Relaxed crystal structures

H2O (Cmc21), relaxed in r2SCAN+rVV10:
{"group": "Cmc2_1", "cell": {"a": 4.37, "b": 7.645, "c": 7.106}, "sites": [["O", "4a", 0, 0.6612, 0.0625], ["O", "4a", 0.5, 0.8296, 0.9396], ["H", "4a", 0, 0.6617, 0.2018], ["H", "4a", 0, 0.5372, 0.0227], ["H", "8b", 0.6813, 0.7648, 0.9856]]}

H2O (Pca21), relaxed in r2SCAN+rVV10:
{"group": "Pca2_1", "cell": {"a": 4.718, "b": 3.314, "c": 4.667}, "sites": [["O", "4a", -0.011, 0.752, 0], ["H", "4a", 0.158, 0.9235, 0.0095], ["H", "4a", -0.0045, 0.5863, 0.1739]]}

H2O (Ibam), relaxed in r2SCAN+rVV10:
{"group": "Ibam", "cell": {"a": 4.881, "b": 6.674, "c": 5.59}, "sites": [["O", "8j", 0.2188, 0.8465, 0], ["H", "8j", 0.405, 0.7927, 0], ["H", "8j", 0.2324, 0.9903, 0]]}

H2O (Cmcm), relaxed in r2SCAN+rVV10:
{"group": "Cmcm", "cell": {"a": 3.883, "b": 4.367, "c": 4.864}, "sites": [["H", "8g", 0.1972, 0.1044, 0.25], ["O", "4c", 0, 0.2408, 0.25]]}

H3PO2 (Cmc21), relaxed in r2SCAN+rVV10:
{"group": "Cmc2_1", "cell": {"a": 7.46, "b": 3.884, "c": 9.546}, "sites": [["P", "4a", 0, 0.0965, 0.25], ["O", "4a", 0, 0.8768, 0.121], ["O", "4a", 0, 0.8672, 0.383], ["H", "4a", 0, 0.9806, 0.4821], ["H", "8b", 0.1491, 0.3156, 0.2566]]}
